Relaxed point defects in Y2I3 (C2/m)

Each is one defect in a periodic cell, named by the atoms that it adds and removes. Nearby atoms may have rearranged, and its site needn't be the most stable one. Unless it was free, the lattice is the bulk crystal's, which may come from another functional.

One Y vacancy (I30Y19, charge -1, atomic moments summing to 1 μB), relaxed in r2SCAN+rVV10:
49
Lattice="-6.1972 0 9.6988 -9.1133 10.1394 -0.2693 -9.1133 -10.1394 -0.2693" pbc="T T T"
I -15.345 0.017 -0.286
I -6.25 -6.116 -0.096
I -6.238 -2.053 -0.091
I -6.238 2.064 -0.102
I -6.236 6.122 -0.096
Y -12.852 -4.031 1.82
Y -12.872 4.032 1.822
Y -12.894 0.002 1.864
I -9.762 -8.12 1.958
I -9.744 -4.046 2.02
Y -3.687 -2.107 1.992
Y -3.668 2.114 1.99
I -9.768 4.045 2.018
I -9.778 8.127 1.968
I -9.763 0.003 2.058
I -15.505 -4.113 3.327
I -15.521 4.098 3.339
I -15.55 -0.019 3.371
I -6.277 -1.924 3.602
I -6.257 1.918 3.597
Y -10.555 -6.194 4.158
Y -10.696 -2.04 4.214
Y -10.718 2.041 4.216
Y -10.578 6.199 4.157
Y -13.773 -6.133 4.939
Y -13.789 6.137 4.949
Y -13.889 -2.044 4.995
Y -13.913 2.035 5
Y -4.163 0.007 5.169
I -18.064 -2.022 5.577
I -18.058 2.004 5.564
I -8.958 -4.032 5.794
I -8.993 0.012 5.814
I -8.969 4.046 5.787
I -14.596 -8.178 7.082
Y -20.631 -1.959 7.135
Y -20.627 1.971 7.114
I -14.604 8.194 7.091
I -14.713 -4.119 7.162
I -14.747 -0.004 7.204
I -14.72 4.124 7.167
Y -11.609 -4.085 7.336
Y -11.643 -0.002 7.339
Y -11.619 4.08 7.321
I -18.21 -6.011 9.186
I -18.218 6.007 9.202
I -18.176 -1.993 9.312
I -18.192 1.998 9.3
I -9.108 -0.007 9.491

One Y vacancy (I30Y19, charge -2, atomic moments summing to 0.5 μB), relaxed in r2SCAN+rVV10:
49
Lattice="-6.1972 0 9.6988 -9.1133 10.1394 -0.2693 -9.1133 -10.1394 -0.2693" pbc="T T T"
I -15.326 0.01 -0.317
I -6.239 -6.124 -0.11
I -6.243 -2.059 -0.086
I -6.239 2.068 -0.09
I -6.234 6.133 -0.105
Y -12.852 -4.036 1.838
Y -12.861 4.031 1.835
I -9.731 -8.102 1.945
Y -12.891 0 1.851
I -9.745 -4.038 2.029
Y -3.662 -2.123 2.046
Y -3.648 2.122 2.04
I -9.757 4.042 2.034
I -9.746 8.115 1.963
I -9.767 0.005 2.069
I -15.511 -4.111 3.334
I -15.55 -0.018 3.349
I -15.518 4.099 3.334
I -6.287 -1.937 3.603
I -6.273 1.926 3.599
Y -10.566 -6.199 4.163
Y -10.711 -2.039 4.227
Y -10.731 2.041 4.228
Y -10.585 6.209 4.166
Y -13.735 -6.127 4.925
Y -13.749 6.126 4.929
Y -13.899 -2.042 4.994
Y -13.921 2.033 4.997
Y -4.218 0.001 5.164
I -18.042 -2.01 5.565
I -18.027 2.022 5.565
I -8.962 -4.029 5.797
I -9.006 0.014 5.838
I -8.971 4.045 5.785
I -14.613 -8.167 7.077
Y -20.647 -1.981 7.068
Y -20.638 1.984 7.067
I -14.62 8.177 7.08
I -14.718 -4.121 7.155
I -14.755 -0.002 7.206
I -14.721 4.123 7.16
Y -11.618 -4.088 7.32
Y -11.625 4.091 7.314
Y -11.655 0 7.354
I -18.22 -6.019 9.203
I -18.222 6.01 9.213
I -18.178 -2.007 9.311
I -18.18 2.003 9.299
I -9.125 -0.011 9.514

One I vacancy (I29Y20, charge +1), relaxed in r2SCAN+rVV10:
49
Lattice="-6.1972 0 9.6988 -9.1133 10.1394 -0.2693 -9.1133 -10.1394 -0.2693" pbc="T T T"
I -6.274 -6.101 -0.121
I -6.241 -2.019 -0.101
I -6.242 2.026 -0.101
I -6.267 6.112 -0.13
Y -12.824 -4.056 1.827
Y -12.827 4.053 1.832
I -9.722 -8.112 1.984
I -9.723 -4.031 1.958
Y -12.605 -0.004 2.012
I -9.59 -0.003 2.012
I -9.726 4.028 1.954
I -9.724 8.106 1.981
Y -3.721 -2.034 2.086
Y -3.72 2.029 2.084
I -15.41 -0.005 3.043
I -15.49 -4.066 3.299
I -15.491 4.046 3.308
I -6.37 -2.036 3.617
I -6.368 2.023 3.618
Y -19.711 -0.001 3.915
Y -10.597 -6.069 4.16
Y -10.554 -2.056 4.22
Y -10.554 2.058 4.22
Y -10.602 6.068 4.16
Y -13.784 -2.035 4.931
Y -13.782 2.027 4.934
Y -13.795 -6.072 4.957
Y -13.8 6.071 4.96
Y -4.678 -0.002 5.258
I -18.017 -2.024 5.565
I -18.022 2.034 5.569
I -8.908 -4.082 5.85
I -8.909 4.098 5.846
I -8.905 0.007 5.863
Y -20.712 -2.108 6.978
Y -20.72 2.109 6.982
I -14.702 -4.044 7.132
I -14.708 -0.001 7.087
I -14.703 4.045 7.137
I -14.664 -8.143 7.214
I -14.661 8.148 7.215
Y -11.592 -4.037 7.343
Y -11.585 -0.002 7.339
Y -11.595 4.037 7.341
I -18.213 -6.068 9.26
I -18.449 -1.915 9.301
I -18.466 1.898 9.304
I -18.214 6.048 9.262
I -9.091 -0.011 9.54

One I vacancy (I29Y20, charge -1), relaxed in r2SCAN+rVV10:
49
Lattice="-6.1972 0 9.6988 -9.1133 10.1394 -0.2693 -9.1133 -10.1394 -0.2693" pbc="T T T"
I -15.413 -0.001 -0.182
I -6.235 -6.05 -0.113
I -6.234 -2.012 -0.114
I -6.235 2.016 -0.116
I -6.229 6.051 -0.119
Y -12.806 -4.04 1.82
Y -12.817 4.034 1.831
I -9.705 -8.123 2.01
I -9.699 -4.074 1.993
Y -12.886 -0.004 1.957
I -9.738 0 1.999
I -9.707 4.07 1.994
I -9.71 8.114 2.01
Y -3.702 -2.038 2.095
Y -3.7 2.026 2.092
I -15.469 -3.992 3.3
I -15.486 3.992 3.312
I -6.374 -2.041 3.59
I -6.367 2.022 3.592
Y -19.723 0.001 3.933
Y -10.629 -6.098 4.201
Y -10.581 -2.033 4.191
Y -10.594 2.032 4.196
Y -10.634 6.096 4.205
Y -13.773 -1.902 4.861
Y -13.791 1.893 4.862
Y -13.813 -6.067 4.961
Y -13.816 6.062 4.964
Y -4.678 -0.007 5.245
I -18.031 -2.003 5.554
I -18.026 2.016 5.555
I -8.925 -4.071 5.834
I -8.892 0.005 5.836
I -8.918 4.092 5.832
I -14.711 -4.006 7.107
Y -20.707 -2.005 7.116
I -14.722 -0.003 7.09
Y -20.706 1.997 7.117
I -14.719 4.006 7.107
I -14.699 -8.105 7.158
I -14.702 8.106 7.165
Y -11.613 -4.037 7.313
Y -11.567 -0.002 7.314
Y -11.626 4.033 7.295
I -18.2 -6.098 9.258
I -18.231 -2.002 9.267
I -18.241 1.986 9.274
I -18.198 6.068 9.262
I -9.071 -0.012 9.534

One interstitial Y atom (I30Y21, charge +3), loosely relaxed in r2SCAN+rVV10:
51
Lattice="-6.1972 0 9.6988 -9.1133 10.1394 -0.2693 -9.1133 -10.1394 -0.2693" pbc="T T T"
I -15.294 0.041 -0.444
I -12.588 -6.087 -0.281
I -6.155 -6.076 -0.179
I -6.189 -2.065 -0.181
Y -6.326 4.061 1.481
Y -12.842 4.056 1.703
Y -12.774 0.001 1.772
I -9.586 -8.099 1.912
I -9.566 -4.075 1.922
Y -12.569 -3.944 1.992
Y -3.669 -2.03 2.023
I -9.675 0.029 1.972
I -9.569 4.058 1.988
I -9.677 8.081 1.972
Y -3.483 1.903 2.258
I -15.454 -0.079 3.236
I -15.479 4.053 3.231
I -15.425 -3.974 3.347
I -6.334 -1.961 3.501
I -6.338 1.948 3.621
Y -19.578 -0.033 3.889
Y -10.327 -6.091 4.186
Y -10.466 -1.984 4.16
Y -10.648 2.013 4.21
Y -10.636 6.104 4.202
Y -13.623 -6.087 4.912
Y -13.666 -1.981 4.946
Y -13.885 1.992 4.9
Y -13.882 6.125 4.912
Y -4.554 -0.045 5.219
I -17.918 1.973 5.543
I -18.007 -2.071 5.582
I -8.8 -3.992 5.807
I -8.899 0.057 5.85
I -9.012 4.073 5.919
Y -20.716 -1.957 6.984
I -14.867 4.056 7.019
I -14.579 -8.081 7.067
I -14.582 -4.079 7.061
I -14.763 -0.09 7.056
Y -20.582 2.031 7.056
I -14.763 8.215 7.057
Y -11.607 -0.071 7.239
Y -11.805 4.034 7.229
Y -11.467 -4.06 7.32
I -18.095 2.016 9.235
I -18.085 6.083 9.229
I -18.28 -2.131 9.264
I -12.825 1.83 9.376
I -12.844 6.271 9.358
I -9.157 0.096 9.532

One interstitial Y atom (I30Y21, charge +1, atomic moments summing to 1.3 μB), loosely relaxed in r2SCAN+rVV10:
51
Lattice="-6.1972 0 9.6988 -9.1133 10.1394 -0.2693 -9.1133 -10.1394 -0.2693" pbc="T T T"
I -12.089 -2.138 -0.353
I -15.287 0.044 -0.39
I -12.457 -6.084 -0.242
I -6.125 -6.074 -0.114
I -6.18 -2.059 -0.121
I -2.973 0.101 -0.078
Y -6.083 4.047 1.628
Y -12.774 -0.014 1.843
Y -12.786 4.057 1.806
I -9.546 -8.09 1.998
I -9.555 -4.068 1.996
I -9.675 0.02 2.036
I -9.663 8.085 2.04
Y -12.623 -3.998 2.098
Y -3.648 -2.012 2.111
I -9.555 4.046 2.08
Y -3.499 1.978 2.367
I -15.455 -0.065 3.293
I -15.459 4.051 3.259
I -15.487 -3.968 3.449
I -6.325 -1.975 3.565
I -6.365 1.916 3.704
Y -19.568 -0.015 3.94
Y -10.384 -6.074 4.242
Y -10.478 -2.003 4.21
Y -10.646 2.02 4.264
Y -10.629 6.087 4.263
Y -13.862 2.004 4.945
Y -13.845 6.105 4.942
Y -13.647 -6.086 4.994
Y -13.671 -2.005 4.989
Y -4.532 -0.01 5.244
I -17.918 1.998 5.604
I -18.026 -2.059 5.654
I -8.809 -3.994 5.876
I -8.917 0.048 5.923
I -8.992 4.056 5.977
I -14.596 -8.088 7.148
Y -20.723 -2.007 7.06
I -14.765 -0.091 7.087
Y -20.596 2.037 7.082
I -14.85 4.062 7.053
I -14.756 8.222 7.065
I -14.606 -4.075 7.152
Y -11.491 -4.061 7.349
Y -11.616 -0.041 7.316
Y -11.777 4.056 7.292
I -18.099 2.01 9.295
I -18.096 6.089 9.298
I -12.824 1.873 9.433
I -12.815 6.239 9.459

One interstitial Y atom (I30Y21, charge +2, atomic moments summing to 0.7 μB), relaxed in r2SCAN+rVV10:
51
Lattice="-6.1972 0 9.6988 -9.1133 10.1394 -0.2693 -9.1133 -10.1394 -0.2693" pbc="T T T"
I -12.534 -6.07 -0.292
I -6.142 -6.076 -0.169
I -6.191 -2.07 -0.177
Y -6.241 3.992 1.529
Y -12.818 4.057 1.732
Y -12.775 0.007 1.763
I -9.583 -8.081 1.923
I -9.554 -4.067 1.935
Y -12.557 -3.96 2.011
Y -3.667 -2.005 2.037
I -9.679 0.022 1.973
I -9.554 4.043 2.001
I -9.676 8.082 1.969
Y -3.54 1.956 2.293
I -15.453 -0.075 3.219
I -15.481 4.049 3.204
I -15.444 -3.969 3.337
I -6.338 -1.97 3.502
I -6.391 1.92 3.662
Y -19.582 -0.014 3.862
Y -10.361 -6.089 4.195
Y -10.451 -1.987 4.175
Y -10.651 2.016 4.202
Y -10.646 6.087 4.19
Y -13.653 -6.08 4.914
Y -13.664 -1.996 4.927
Y -13.878 1.999 4.883
Y -13.868 6.112 4.888
Y -4.544 -0.013 5.186
I -17.92 1.976 5.545
I -18.02 -2.066 5.565
I -8.805 -4.004 5.821
I -8.913 0.06 5.874
I -8.998 4.063 5.91
Y -20.719 -1.993 6.983
I -14.767 -0.098 7.026
Y -20.595 2.032 7.032
I -14.855 4.058 7.007
I -14.75 8.225 7.026
I -14.59 -8.077 7.076
I -14.6 -4.074 7.063
Y -11.613 -0.068 7.248
Y -11.792 4.053 7.211
Y -11.482 -4.066 7.309
I -21.484 0.039 9.245
I -18.099 2.021 9.23
I -18.103 6.09 9.234
I -18.268 -2.124 9.275
I -12.832 1.829 9.363
I -12.812 6.249 9.397
I -9.178 0.113 9.545

One interstitial I atom (I31Y20, charge +1), relaxed in r2SCAN+rVV10:
51
Lattice="-6.1972 0 9.6988 -9.1133 10.1394 -0.2693 -9.1133 -10.1394 -0.2693" pbc="T T T"
I -15.483 0.084 -0.294
I -6.272 -1.975 -0.06
I -6.083 2.091 -0.084
I -6.295 -5.962 -0.009
I -6.275 6.122 -0.006
Y -12.928 -7.319 1.663
Y -3.823 -2.559 1.78
Y -12.888 -3.76 1.893
Y -12.903 0.097 1.889
Y -12.898 3.939 1.887
I -9.89 -7.989 2.022
I -9.774 -3.939 2.019
I -9.77 0.095 1.961
I -9.782 4.122 2.015
I -9.847 8.147 2.066
I -3.901 0.103 2.855
I -15.537 -3.856 3.422
I -15.552 0.084 3.438
I -15.549 4.026 3.418
I -6.482 -2.155 3.647
I -6.488 2.365 3.652
Y -19.785 0.087 4.104
Y -10.673 -5.925 4.242
Y -10.6 -1.897 4.188
Y -10.635 2.097 4.186
Y -10.697 6.131 4.233
Y -13.893 6.092 5.042
Y -13.881 -5.902 5.063
Y -13.78 -1.895 5.052
Y -13.799 2.073 5.06
Y -5.135 0.087 5.542
I -18.153 -1.963 5.644
I -18.154 2.161 5.634
I -8.838 0.145 5.702
I -8.974 -3.927 5.838
I -8.98 4.138 5.813
Y -20.835 -1.961 7.149
I -14.747 -3.898 7.233
Y -20.836 2.139 7.161
I -14.85 -7.906 7.314
I -14.649 0.089 7.271
I -14.729 4.074 7.256
I -14.83 8.07 7.308
Y -11.613 -3.97 7.373
Y -11.482 0.04 7.357
Y -11.612 4.144 7.353
I -18.111 -5.717 9.112
I -18.139 5.773 9.105
I -9.003 -0.334 9.229
I -18.299 -1.85 9.284
I -18.303 2 9.275

One interstitial I atom (I31Y20, charge +3), relaxed in r2SCAN+rVV10:
51
Lattice="-6.1972 0 9.6988 -9.1133 10.1394 -0.2693 -9.1133 -10.1394 -0.2693" pbc="T T T"
I -15.416 -0.034 -0.317
I -6.233 -1.972 -0.092
I -6.225 2.025 -0.144
I -6.234 6.035 -0.096
I -6.308 -6.025 -0.038
Y -12.858 -3.981 1.717
Y -12.884 0.016 1.824
Y -3.788 1.995 1.823
Y -12.886 4.051 1.83
I -9.727 -8.12 1.901
I -9.718 -3.974 1.887
I -9.763 0.02 1.947
I -9.722 8.02 1.896
Y -3.754 -2.088 1.997
I -9.76 4.041 1.952
I -15.525 -3.945 3.269
I -15.553 0.024 3.365
I -15.561 4.025 3.368
I -6.432 -2.145 3.538
I -6.445 2.029 3.499
Y -19.472 -0.164 3.811
Y -10.319 -5.92 4.096
Y -10.623 -1.977 4.141
Y -10.621 2.034 4.144
Y -10.629 6.038 4.152
I -12.253 -8.096 4.552
Y -13.823 -1.974 4.98
Y -13.814 2.034 4.989
Y -13.831 6.04 4.987
Y -14.155 -5.912 5.066
Y -5.037 -0.167 5.303
I -18.055 -2.113 5.594
I -18.045 2.027 5.632
I -8.893 0.033 5.767
I -8.887 4.053 5.773
I -8.923 -3.945 5.856
Y -20.724 -2.09 7.14
I -14.742 -8.11 7.234
I -14.742 -3.945 7.245
I -14.694 0.023 7.175
I -14.69 4.046 7.184
I -14.747 8.022 7.245
Y -11.568 0.006 7.305
Y -20.694 2.052 7.305
Y -11.566 4.045 7.31
Y -11.595 -3.993 7.411
I -18.17 -6.051 9.185
I -18.229 -1.975 9.222
I -18.224 6.031 9.23
I -18.248 2.032 9.273
I -9.05 -0.06 9.438

One interstitial I atom (I31Y20, charge -1), relaxed in r2SCAN+rVV10:
51
Lattice="-6.1972 0 9.6988 -9.1133 10.1394 -0.2693 -9.1133 -10.1394 -0.2693" pbc="T T T"
I -15.342 0.045 -0.38
I -6.224 -6.078 -0.109
I -6.217 -2.057 -0.118
Y -12.804 0.04 1.822
Y -12.76 4.057 1.827
Y -12.878 -3.986 1.865
I -9.745 -8.068 1.997
I -9.757 -4.096 2.003
I -9.712 -0.038 1.973
I -9.694 4.056 2
I -9.69 8.146 1.97
Y -3.663 -2.073 2.085
Y -3.755 1.954 2.116
I -5.822 4.049 2.208
I -15.435 0.229 3.321
I -15.409 4.054 3.334
I -15.701 -3.385 3.468
I -6.296 -2.277 3.566
I -6.582 1.327 3.724
Y -19.653 0.03 3.888
Y -10.792 -6.085 4.202
Y -10.579 -2.051 4.161
Y -10.518 2 4.195
Y -10.51 6.123 4.203
Y -14.096 -6.086 4.835
Y -13.711 -1.912 4.974
Y -13.688 2.079 4.981
Y -13.687 6.038 4.982
Y -4.558 -0.119 5.216
I -18.081 2.107 5.552
I -18.067 -1.892 5.65
I -8.973 -4.105 5.809
I -8.815 4.055 5.792
I -8.964 -0.12 5.896
Y -20.701 -1.94 7.033
Y -20.759 2.058 7.023
I -14.707 -8.139 7.112
I -14.713 -4.037 7.129
I -14.729 0.022 7.12
I -14.739 8.117 7.098
I -14.657 4.059 7.162
Y -11.649 -4.081 7.292
Y -11.583 -0.083 7.298
Y -11.505 4.058 7.359
I -18.208 -6.088 9.221
I -18.165 6.058 9.242
I -18.192 -2.014 9.296
I -18.174 2.032 9.251
I -12.427 1.834 9.419
I -12.465 6.277 9.416
I -9.043 -0.03 9.564

One interstitial I atom (I31Y20, charge +2, atomic moments summing to 0.5 μB), relaxed in r2SCAN+rVV10:
51
Lattice="-6.1972 0 9.6988 -9.1133 10.1394 -0.2693 -9.1133 -10.1394 -0.2693" pbc="T T T"
I -15.409 -0.029 -0.333
I -6.229 -1.976 -0.103
I -6.228 2.023 -0.142
I -6.231 6.034 -0.098
I -6.317 -6.009 -0.021
Y -12.85 -3.984 1.746
Y -12.881 0.02 1.826
Y -3.776 1.958 1.812
Y -12.882 4.046 1.835
I -9.728 -8.107 1.928
I -9.714 -3.98 1.912
I -9.76 0.021 1.946
I -9.719 8.011 1.902
Y -3.75 -2.064 2.02
I -9.758 4.041 1.952
I -15.521 -3.956 3.283
I -15.549 0.024 3.359
I -15.553 4.025 3.369
I -6.436 -2.154 3.537
I -6.437 2.044 3.511
Y -19.54 -0.19 3.811
Y -10.397 -5.895 4.147
Y -10.628 -1.973 4.147
Y -10.63 2.034 4.147
Y -10.64 6.033 4.159
I -12.248 -8.106 4.561
Y -13.813 -1.97 4.968
Y -13.81 2.033 4.982
Y -13.824 6.036 4.981
Y -14.07 -5.891 5.067
Y -4.979 -0.185 5.261
I -18.057 -2.115 5.581
I -18.046 2.019 5.615
I -8.902 0.036 5.765
I -8.9 4.048 5.777
I -8.919 -3.935 5.858
Y -20.729 -2.093 7.114
I -14.749 -8.119 7.214
I -14.747 -3.934 7.232
I -14.698 0.023 7.17
I -14.696 4.044 7.179
I -14.748 8.032 7.226
Y -11.574 0.014 7.297
Y -20.697 2.096 7.319
Y -11.574 4.039 7.304
Y -11.601 -4.017 7.386
I -18.172 -6.057 9.197
I -18.232 -1.976 9.227
I -18.229 6.038 9.239
I -18.233 2.033 9.272
I -9.04 -0.071 9.423

Y in place of one I atom (I29Y21, charge +2), relaxed in r2SCAN+rVV10:
50
Lattice="-6.1972 0 9.6988 -9.1133 10.1394 -0.2693 -9.1133 -10.1394 -0.2693" pbc="T T T"
I -6.239 -6.062 -0.132
I -6.252 -2.006 -0.09
I -6.23 2.023 -0.095
I -6.225 6.031 -0.129
I -15.492 -0.022 0.172
Y -12.808 -4.029 1.735
Y -12.846 4.043 1.795
I -9.697 -4.061 1.932
I -9.669 -8.178 2.013
Y -12.829 0.012 1.951
I -9.701 0.028 1.96
I -9.746 4.049 1.964
I -9.748 8.088 1.961
Y -3.813 -2.024 2.063
Y -3.736 2.036 2.071
Y -16.33 -0.645 3.025
I -15.492 -3.828 3.289
I -15.492 4.025 3.301
I -6.427 -2.026 3.628
I -6.381 2.113 3.603
Y -19.911 0.009 3.944
Y -10.572 -6.078 4.152
Y -10.412 -2.021 4.151
Y -10.61 2.035 4.178
Y -10.644 6.058 4.186
Y -13.613 -1.909 4.943
Y -13.839 1.933 4.915
Y -13.778 -6.03 4.952
Y -13.831 6.073 4.976
Y -4.806 0.033 5.286
I -17.989 -1.956 5.481
I -17.97 1.947 5.472
I -8.89 -4.096 5.843
I -8.883 0.051 5.85
I -8.922 4.089 5.815
Y -20.697 2.087 7.028
I -14.651 -3.993 7.086
Y -20.737 -2.052 7.089
I -14.671 -0.01 7.137
I -14.7 4.021 7.126
I -14.668 -8.062 7.2
I -14.697 8.13 7.221
Y -11.597 4.015 7.319
Y -11.547 -4.019 7.371
Y -11.526 0.026 7.374
I -18.183 -6.116 9.245
I -18.275 -1.972 9.201
I -18.333 1.972 9.229
I -18.197 6.092 9.267
I -9.067 -0.017 9.548

Y in place of one I atom (I29Y21, charge +1, atomic moments summing to 0.6 μB), loosely relaxed in r2SCAN+rVV10:
50
Lattice="-6.1972 0 9.6988 -9.1133 10.1394 -0.2693 -9.1133 -10.1394 -0.2693" pbc="T T T"
I -6.237 -6.053 -0.133
I -6.239 -2.009 -0.097
I -6.22 2.021 -0.095
I -6.219 6.042 -0.132
I -15.488 -0.011 0.153
Y -12.779 -4.028 1.787
Y -12.837 4.042 1.802
I -9.755 8.055 1.935
I -9.656 -8.183 2.007
I -9.682 -4.066 1.951
Y -12.834 -0.008 1.973
I -9.708 0.021 1.971
I -9.735 4.046 1.979
Y -3.802 -2.016 2.059
Y -3.716 2.031 2.072
Y -16.509 -0.515 3.018
I -15.493 -3.814 3.258
I -15.487 4.024 3.294
I -6.412 -2.021 3.618
I -6.366 2.108 3.598
Y -19.872 -0.018 3.961
Y -10.564 -6.089 4.169
Y -10.481 -2.029 4.162
Y -10.618 2.028 4.193
Y -10.644 6.059 4.193
Y -13.764 -6.022 4.944
Y -13.657 -1.901 4.936
Y -13.847 1.918 4.904
Y -13.821 6.077 4.968
Y -4.764 0.031 5.271
I -17.965 -1.985 5.497
I -17.963 1.957 5.496
I -8.887 -4.083 5.84
I -8.885 0.043 5.843
I -8.921 4.091 5.823
Y -20.685 2.072 7.049
I -14.668 -4.003 7.091
Y -20.726 -2.047 7.079
I -14.682 -0.008 7.146
I -14.699 4.025 7.119
I -14.656 -8.078 7.193
I -14.685 8.136 7.215
Y -11.564 -4.022 7.33
Y -11.541 0.019 7.344
Y -11.602 4.017 7.317
I -18.276 -1.973 9.222
I -18.303 1.961 9.249
I -18.174 -6.104 9.253
I -18.211 6.08 9.251
I -9.071 -0.011 9.527

I in place of one Y atom (I31Y19, charge +2, atomic moments summing to 1 μB), loosely relaxed in r2SCAN+rVV10:
50
Lattice="-6.1972 0 9.6988 -9.1133 10.1394 -0.2693 -9.1133 -10.1394 -0.2693" pbc="T T T"
I -15.418 0.013 -0.333
I -6.101 -2.005 -0.113
I -6.087 2.01 -0.108
I -6.226 -5.977 -0.031
I -6.224 5.989 -0.044
Y -3.582 -2.238 1.784
Y -12.823 3.943 1.82
I -9.615 7.853 1.779
I -9.659 -7.935 1.892
Y -12.814 -3.979 1.851
Y -12.843 -0.01 1.867
Y -3.574 2.197 1.927
I -9.706 3.931 1.944
I -9.696 -3.979 1.968
I -9.697 -0.006 1.982
I -15.473 -3.968 3.387
I -15.504 0.003 3.393
I -15.488 3.964 3.36
I -6.283 2.15 3.512
I -6.21 -2.053 3.556
I -2.829 -0.181 3.961
Y -10.496 -6.057 4.142
Y -10.462 6.047 4.079
Y -10.571 -2.01 4.168
Y -10.582 2 4.17
Y -13.811 -5.984 5.032
Y -13.752 -1.969 5.001
Y -13.761 1.986 5.004
Y -13.841 5.958 4.976
I -18.265 -1.987 5.545
Y -5.294 0.198 5.587
I -18.303 1.957 5.552
I -8.859 -4.013 5.777
I -8.74 0.012 5.769
I -8.881 4.035 5.779
I -14.667 -3.944 7.196
I -14.608 0.015 7.219
Y -20.787 2.147 7.21
I -14.657 3.996 7.199
I -14.658 8.002 7.22
Y -11.537 -4.017 7.315
Y -20.651 -2.108 7.322
Y -11.472 0.002 7.321
Y -11.529 4.007 7.317
I -14.844 -7.861 7.381
I -18.129 5.864 9.112
I -18.157 -5.936 9.168
I -18.198 -1.996 9.276
I -18.256 1.955 9.262
I -8.937 0.004 9.497

I in place of one Y atom (I31Y19, charge +4), loosely relaxed in r2SCAN+rVV10:
50
Lattice="-6.1972 0 9.6988 -9.1133 10.1394 -0.2693 -9.1133 -10.1394 -0.2693" pbc="T T T"
I -6.17 -5.951 -0.079
I -6.15 -2.049 -0.144
I -6.156 2.055 -0.15
I -6.159 5.964 -0.072
Y -3.6 -2.385 1.631
Y -3.604 2.38 1.634
Y -12.792 -3.928 1.809
Y -12.798 3.926 1.806
I -9.661 -3.992 1.907
Y -12.863 -0.006 1.853
I -9.663 3.987 1.916
I -9.677 -0.003 1.985
I -9.849 8.14 2.049
I -9.858 -8.15 2.068
I -15.484 -4.011 3.286
I -15.554 -0.002 3.307
I -15.489 4.006 3.282
I -6.038 -1.989 3.519
I -6.044 1.988 3.52
Y -10.425 -5.997 4.101
Y -10.642 -2.01 4.104
Y -10.652 2.01 4.105
Y -10.442 6.007 4.09
Y -13.834 -1.975 4.948
Y -13.819 -5.936 4.96
I -21.076 0.012 4.986
Y -13.841 1.977 4.956
Y -13.826 5.932 4.959
I -18.036 -2.234 5.632
I -8.828 -3.889 5.699
I -18.025 2.254 5.652
I -8.837 3.912 5.688
I -8.89 0.011 5.786
Y -5.836 0 5.808
I -14.63 -3.969 7.155
Y -11.507 -3.979 7.245
I -14.699 -0.001 7.171
I -14.624 3.979 7.164
Y -11.506 3.986 7.245
I -14.704 -7.832 7.347
Y -20.544 -2.196 7.27
Y -11.609 0 7.308
Y -20.541 2.207 7.277
I -14.702 7.835 7.349
I -18.039 -5.841 9.023
I -18.037 5.826 9.024
I -21.582 0.009 9.22
I -18.156 -1.936 9.292
I -18.167 1.927 9.297
I -9.041 -0.003 9.498

I in place of one Y atom (I31Y19, charge -2), relaxed in r2SCAN+rVV10:
50
Lattice="-6.1972 0 9.6988 -9.1133 10.1394 -0.2693 -9.1133 -10.1394 -0.2693" pbc="T T T"
I -15.37 -0.006 -0.32
I -6.206 -6.091 -0.065
I -6.155 -2.06 -0.076
I -6.147 2.064 -0.075
I -6.207 6.076 -0.064
I -9.524 -7.677 1.734
I -9.52 7.687 1.73
Y -12.849 -3.971 1.825
Y -12.917 0.003 1.843
Y -12.844 3.983 1.828
I -9.738 -3.894 2.013
Y -3.548 -2.294 2.03
Y -3.541 2.307 2.019
I -9.739 3.896 2.016
I -9.775 0.003 2.052
I -15.485 -4.081 3.367
I -15.567 -0.003 3.372
I -15.482 4.077 3.365
I -6.203 -1.99 3.608
I -6.192 1.975 3.606
I -2.487 0.001 3.66
Y -10.517 -6.056 4.146
Y -10.508 6.078 4.144
Y -10.702 -1.997 4.236
Y -10.72 1.998 4.238
Y -13.719 -6.058 4.988
Y -13.877 -2.006 5.013
Y -13.896 2.004 5.021
Y -13.708 6.056 4.986
I -18.135 -1.998 5.516
Y -4.691 -0.011 5.547
I -18.137 2.026 5.52
I -8.92 -3.974 5.806
I -8.933 0.009 5.83
I -8.921 3.984 5.789
Y -20.719 -2.046 7.078
Y -20.731 2.03 7.066
I -14.77 -8.019 7.244
I -14.701 -4.044 7.195
I -14.699 4.049 7.202
I -14.765 8.012 7.246
Y -11.585 -4.087 7.341
I -14.715 -0.002 7.253
Y -11.588 4.069 7.327
Y -11.588 -0.005 7.38
I -18.163 -5.908 9.142
I -18.174 5.913 9.158
I -18.203 -1.959 9.268
I -18.219 1.964 9.27
I -9.055 -0.003 9.538

I in place of one Y atom (I31Y19, charge +3, atomic moments summing to 0.5 μB), relaxed in r2SCAN+rVV10:
50
Lattice="-6.1972 0 9.6988 -9.1133 10.1394 -0.2693 -9.1133 -10.1394 -0.2693" pbc="T T T"
I -6.157 -5.974 -0.084
I -6.142 -2.056 -0.128
I -6.151 2.054 -0.137
I -6.16 5.987 -0.072
Y -3.595 -2.381 1.701
Y -3.597 2.379 1.675
Y -12.8 -3.931 1.795
Y -12.867 -0.004 1.837
Y -12.802 3.941 1.796
I -9.671 -4.003 1.925
I -9.674 3.998 1.927
I -9.836 -8.139 2.045
I -9.684 -0.001 1.994
I -9.827 8.138 2.038
I -15.467 -4.036 3.303
I -15.549 -0.008 3.304
I -15.477 4.018 3.306
I -6.061 -2.006 3.526
I -6.053 2.012 3.522
Y -10.445 -6.026 4.119
Y -10.652 -2.015 4.115
Y -10.661 2.018 4.116
Y -10.462 6.033 4.113
I -21.084 0.006 4.909
Y -13.766 -5.963 4.974
Y -13.838 -1.982 4.952
Y -13.846 1.978 4.958
Y -13.765 5.964 4.962
I -18.017 -2.21 5.623
I -18.011 2.229 5.638
I -8.842 -3.906 5.706
I -8.849 3.927 5.698
I -8.885 0.013 5.778
Y -5.81 0.005 5.785
I -14.627 -3.977 7.157
Y -20.567 -2.193 7.198
I -14.694 -0.004 7.178
Y -20.567 2.193 7.205
I -14.628 3.995 7.154
Y -11.513 -4.003 7.262
Y -11.601 -0.004 7.312
Y -11.518 4.005 7.26
I -14.708 7.846 7.347
I -14.714 -7.839 7.35
I -18.045 -5.856 9.033
I -18.042 5.858 9.045
I -21.582 0.006 9.21
I -18.17 -1.938 9.273
I -18.187 1.934 9.281
I -9.041 -0.009 9.505
